Relaxed point defects in Ta2NiPt3 (Pmm2)

Each is one defect in a periodic cell, named by the atoms that it adds and removes. Nearby atoms may have rearranged, and its site needn't be the most stable one. Unless it was free, the lattice is the bulk crystal's, which may come from another functional.

One Ni vacancy (Ni7Pt24Ta16), relaxed in r2SCAN:
47
Lattice="5.6661 7.6223 0 5.6661 -7.6223 0 -5.6661 0 -8.4133" pbc="T T T"
Ta 0 -3.823 -8.38
Ta 2.833 -3.811 -8.361
Ta -2.824 0 -8.375
Ta 0 0 -8.365
Ta 2.824 0 -8.375
Ta 5.666 0 -8.403
Ta 0 3.823 -8.38
Ta 2.833 3.811 -8.361
Pt 1.409 -5.759 -6.919
Pt -1.413 -1.919 -6.929
Pt 1.413 -1.919 -6.929
Pt 4.258 -1.863 -6.919
Pt -1.413 1.919 -6.929
Pt 1.413 1.919 -6.929
Pt 4.258 1.863 -6.919
Pt 1.409 5.759 -6.919
Ni 0 -3.834 -5.64
Ni 2.833 -3.811 -5.632
Ni -2.774 0 -5.639
Ni 0 0 -5.629
Ni 2.774 0 -5.639
Ni 0 3.834 -5.64
Ni 2.833 3.811 -5.632
Ta 1.426 -5.709 -4.307
Ta -1.413 -1.904 -4.296
Ta 1.413 -1.904 -4.296
Ta 4.24 -1.913 -4.307
Ta -1.413 1.904 -4.296
Ta 1.413 1.904 -4.296
Ta 4.24 1.913 -4.307
Ta 1.426 5.709 -4.307
Pt 2.863 0 -2.962
Pt 5.666 0 -2.998
Pt 8.47 0 -2.962
Pt 2.833 -3.811 -2.943
Pt 5.666 -3.805 -2.947
Pt 0 0 -2.916
Pt 2.833 3.811 -2.943
Pt 5.666 3.805 -2.947
Pt 4.244 -5.717 -1.366
Pt 1.422 -1.905 -1.366
Pt 4.254 -1.905 -1.365
Pt 7.079 -1.905 -1.365
Pt 1.422 1.905 -1.366
Pt 4.254 1.905 -1.365
Pt 7.079 1.905 -1.365
Pt 4.244 5.717 -1.366
